Relaxed structures: Fm-3m Ag(110) on P212121 Ag2SiO3(001)

8 cells of Ag(110) on 3 of Ag2SiO3(001), with [001] along [110]; the film is strained by +5.0% and −3.5% in the plane and −0.2% along its normal. The learned potential PET-MAD placed the film on the substrate, for up to three pairs of terminations. DFT then relaxed up to 6 Å on each side of the interface, with the rest of the substrate held and the rest of the film rigid, and the same atoms of each slab alone.

The interface (Ag124O90Si30), relaxed in r2SCAN+rVV10:
244
Lattice="4.551 6.9975 0 -9.102 6.9975 0 0 0 50.4" pbc="T T F"
Ag -2.323 3.841 7.414
Ag 2.228 3.841 7.414
O -3.694 5.483 7.398
O 0.857 5.483 7.398
Ag -2.322 10.839 7.414
O -3.694 12.48 7.398
Si -4.275 5.887 8.809
Si 0.276 5.887 8.809
Si -4.275 12.885 8.809
Ag 0.026 2.423 8.87
Ag -4.525 9.421 8.87
Ag 0.026 9.421 8.87
O -4.995 7.309 9.022
O -0.444 7.309 9.022
O 4.107 7.309 9.022
O -5.392 4.683 9.203
O -0.841 4.683 9.203
O -5.392 11.68 9.203
O -2.685 3.052 10.077
O 1.866 3.052 10.077
O -3.143 5.716 10.058
O 1.408 5.716 10.058
O -2.685 10.05 10.077
O -3.143 12.713 10.058
Si -2.054 4.51 10.314
Si 2.497 4.51 10.314
Si -2.054 11.508 10.314
Ag -6.361 7.864 10.693
Ag -1.81 7.864 10.693
Ag 2.741 7.864 10.693
O -5.914 4.656 11.781
O -1.363 4.656 11.781
O -5.914 11.653 11.781
Ag 0.061 2.832 11.877
Ag -4.49 9.829 11.877
Ag 0.061 9.829 11.877
Ag -4.591 6.362 12.343
Ag -0.04 6.362 12.343
Ag -4.591 13.36 12.343
O -7.722 8.077 12.511
O -3.171 8.077 12.511
O 1.38 8.077 12.511
Ag -2.722 4.428 13.453
Ag 1.829 4.428 13.453
Ag -2.722 11.425 13.453
Si -7.058 7.981 13.992
Si -2.507 7.981 13.992
Si 2.044 7.981 13.992
O -1.375 2.179 14.11
O -5.926 9.176 14.11
O -1.375 9.176 14.11
O -6.412 6.538 14.261
O -1.861 6.538 14.261
O 2.69 6.538 14.261
O -4.137 3.958 14.984
O 0.414 3.958 14.984
O -4.137 10.956 14.984
O -8.202 8.318 15.134
O -3.651 8.318 15.134
O 0.9 8.318 15.134
Si -0.231 2.515 15.252
Si -4.782 9.513 15.252
Si -0.231 9.513 15.252
Ag -4.997 6.069 15.791
Ag -0.446 6.069 15.791
Ag -4.997 13.066 15.791
O -0.928 2.427 16.721
O -5.479 9.425 16.721
O -0.928 9.425 16.721
Ag -2.374 4.162 16.824
Ag 2.177 4.162 16.824
Ag -2.374 11.16 16.824
Ag -6.728 7.661 17.396
Ag -2.177 7.661 17.396
Ag 2.374 7.661 17.396
O -3.623 5.926 17.5
O 0.928 5.926 17.5
O -3.623 12.924 17.5
Ag 0.446 2.57 18.429
Ag -4.105 9.567 18.429
Ag 0.446 9.567 18.429
Si -4.32 6.014 18.968
Si 0.231 6.014 18.968
Si -4.32 13.012 18.968
O -5.451 4.819 19.087
O -0.9 4.819 19.087
O -5.451 11.816 19.087
O -0.414 0.459 19.237
O -4.965 7.457 19.237
O -0.414 7.457 19.237
O -2.69 3.039 19.96
O 1.861 3.039 19.96
O -2.69 10.037 19.96
O -3.176 5.678 20.11
O 1.375 5.678 20.11
O -3.176 12.675 20.11
Si -2.044 4.482 20.229
Si 2.507 4.482 20.229
Si -2.044 11.48 20.229
Ag -6.38 7.926 20.768
Ag -1.829 7.926 20.768
Ag 2.722 7.926 20.768
O -5.899 4.57 21.698
O -1.348 4.57 21.698
O -5.899 11.568 21.698
Ag 0.098 2.836 21.8
Ag -4.453 9.833 21.8
Ag 0.098 9.833 21.8
Ag -4.649 6.334 22.373
Ag -0.098 6.334 22.373
Ag -4.649 13.332 22.373
O -7.754 8.069 22.476
O -3.203 8.069 22.476
O 1.348 8.069 22.476
Ag -2.722 4.428 23.406
Ag 1.829 4.428 23.406
Ag -2.722 11.425 23.406
Si -7.058 7.981 23.945
Si -2.507 7.981 23.945
Si 2.044 7.981 23.945
O -1.375 2.179 24.063
O -5.926 9.176 24.063
O -1.375 9.176 24.063
O -6.412 6.538 24.213
O -1.861 6.538 24.213
O 2.69 6.538 24.213
O -4.137 3.958 24.936
O 0.414 3.958 24.936
O -4.137 10.956 24.936
O -8.202 8.318 25.087
O -3.651 8.318 25.087
O 0.9 8.318 25.087
Si -0.231 2.515 25.205
Si -4.782 9.513 25.205
Si -0.231 9.513 25.205
Ag -4.997 6.069 25.744
Ag -0.446 6.069 25.744
Ag -4.997 13.066 25.744
O -0.975 9.462 26.65
O -0.911 2.425 26.668
Ag -2.401 4.192 26.702
O -5.46 9.388 26.69
Ag 2.18 4.108 26.816
Ag -2.377 11.221 26.844
O 1.036 5.96 27.343
Ag -6.794 7.656 27.277
Ag -2.2 7.66 27.341
Ag 2.468 7.68 27.434
O -3.668 5.969 27.511
O -3.69 12.949 27.543
Ag 0.442 9.552 28.305
Ag 0.388 2.462 28.442
Ag -4.057 9.56 28.437
O -0.82 4.769 28.768
Si 0.245 6.022 28.761
O -0.495 7.412 29.043
Si -4.367 12.955 29.033
O -5.465 4.885 29.061
Si -4.177 5.913 29.059
O -5.464 11.713 29.13
O -2.352 2.758 29.487
O 4.074 7.359 29.454
O -4.526 7.37 29.648
O 1.354 5.738 29.949
Si -1.828 4.202 29.954
O -2.58 10.035 29.998
O 1.664 3.127 30.067
O -3.04 5.292 30.054
Ag -6.327 8.344 30.117
O -3.188 12.628 30.135
Si 2.441 4.529 30.273
Si -1.972 11.518 30.282
Ag -1.244 8.353 30.94
Ag 2.132 8.187 31.048
O -1.011 4.155 31.336
Ag 0.287 0.503 31.675
O -5.808 4.71 31.7
Ag -3.943 8.747 31.67
O 3.008 4.721 31.751
Ag -0.023 6.135 31.944
Ag -4.391 6.212 32.78
Ag 0.358 2.988 32.923
Ag -6.451 8.228 33.014
Ag -4.196 11.714 32.983
Ag -1.911 10.05 33.112
Ag -2.1 4.608 33.23
Ag 2.541 6.53 33.153
Ag 0.404 8.496 33.162
Ag -2.029 7.341 33.971
Ag -8.745 7.374 34.423
Ag -4.215 9.105 34.413
Ag -6.52 10.834 34.425
Ag -1.874 2.072 34.48
Ag -6.556 5.627 34.464
Ag -4.269 3.88 34.631
Ag 0.293 5.572 34.594
Ag -4.189 6.517 35.757
Ag 0.347 2.981 35.887
Ag 2.615 6.463 35.946
Ag -6.478 8.23 35.901
Ag 0.292 8.204 35.919
Ag -1.971 9.927 35.932
Ag -4.233 11.705 35.866
Ag -1.97 4.736 35.968
Ag -1.945 2.096 37.317
Ag -6.477 5.599 37.306
Ag -8.757 7.342 37.309
Ag -1.97 7.328 37.258
Ag -4.228 9.083 37.324
Ag -6.49 10.844 37.325
Ag -4.237 3.843 37.405
Ag 0.323 5.6 37.385
Ag 0.328 2.965 38.777
Ag -1.948 4.714 38.777
Ag -4.223 6.463 38.777
Ag 2.603 6.463 38.777
Ag -6.499 8.213 38.777
Ag 0.328 8.213 38.777
Ag -1.948 9.962 38.777
Ag -4.223 11.711 38.777
Ag -1.949 2.09 40.195
Ag -4.225 3.839 40.195
Ag -6.5 5.588 40.195
Ag 0.326 5.588 40.195
Ag -8.775 7.338 40.195
Ag -1.949 7.338 40.195
Ag -4.225 9.087 40.195
Ag -6.5 10.836 40.195
Ag 0.328 2.96 41.691
Ag -1.948 4.71 41.691
Ag -4.223 6.459 41.691
Ag 2.603 6.459 41.691
Ag -6.499 8.208 41.691
Ag 0.328 8.208 41.691
Ag -1.948 9.958 41.691
Ag -4.223 11.707 41.691
Ag -1.95 2.086 43.005
Ag -4.225 3.835 43.005
Ag -6.501 5.584 43.005
Ag 0.326 5.584 43.005
Ag -8.776 7.334 43.005
Ag -1.95 7.334 43.005
Ag -4.225 9.083 43.005
Ag -6.501 10.832 43.005

The strained slab of Fm-3m Ag(110) alone (Ag64), relaxed in r2SCAN+rVV10:
64
Lattice="4.551 6.9975 0 -9.102 6.9975 0 0 0 23.04" pbc="T T F"
Ag 0.322 2.975 6.571
Ag -1.951 4.73 6.572
Ag -4.228 6.476 6.572
Ag 2.599 6.478 6.57
Ag -6.505 8.227 6.571
Ag 0.321 8.224 6.571
Ag -1.953 9.973 6.571
Ag -4.229 11.723 6.572
Ag -1.95 2.1 7.883
Ag -4.224 3.849 7.883
Ag -6.5 5.599 7.884
Ag 0.328 5.599 7.884
Ag -8.777 7.346 7.885
Ag -1.951 7.349 7.886
Ag -4.228 9.1 7.884
Ag -6.504 10.854 7.888
Ag 0.327 2.971 9.385
Ag -1.948 4.722 9.385
Ag -4.224 6.471 9.386
Ag 2.601 6.477 9.385
Ag -6.498 8.222 9.384
Ag 0.325 8.223 9.384
Ag -1.951 9.974 9.384
Ag -4.225 11.722 9.385
Ag -1.949 2.099 10.797
Ag -4.225 3.847 10.796
Ag -6.5 5.596 10.797
Ag 0.328 5.596 10.798
Ag -8.774 7.348 10.796
Ag -1.947 7.344 10.796
Ag -4.222 9.095 10.796
Ag -6.498 10.844 10.796
Ag 0.329 2.971 12.242
Ag -1.947 4.721 12.242
Ag -4.222 6.47 12.242
Ag 2.604 6.47 12.242
Ag -6.498 8.22 12.242
Ag 0.329 8.22 12.242
Ag -1.947 9.969 12.242
Ag -4.222 11.718 12.242
Ag -1.948 2.096 13.66
Ag -4.224 3.846 13.66
Ag -6.499 5.595 13.66
Ag 0.327 5.595 13.66
Ag -8.775 7.345 13.66
Ag -1.948 7.345 13.66
Ag -4.224 9.094 13.66
Ag -6.499 10.843 13.66
Ag 0.329 2.967 15.156
Ag -1.947 4.717 15.156
Ag -4.222 6.466 15.156
Ag 2.604 6.466 15.156
Ag -6.498 8.215 15.156
Ag 0.329 8.215 15.156
Ag -1.947 9.965 15.156
Ag -4.222 11.714 15.156
Ag -1.949 2.092 16.47
Ag -4.224 3.842 16.47
Ag -6.5 5.591 16.47
Ag 0.326 5.591 16.47
Ag -8.775 7.341 16.47
Ag -1.949 7.341 16.47
Ag -4.224 9.09 16.47
Ag -6.5 10.839 16.47
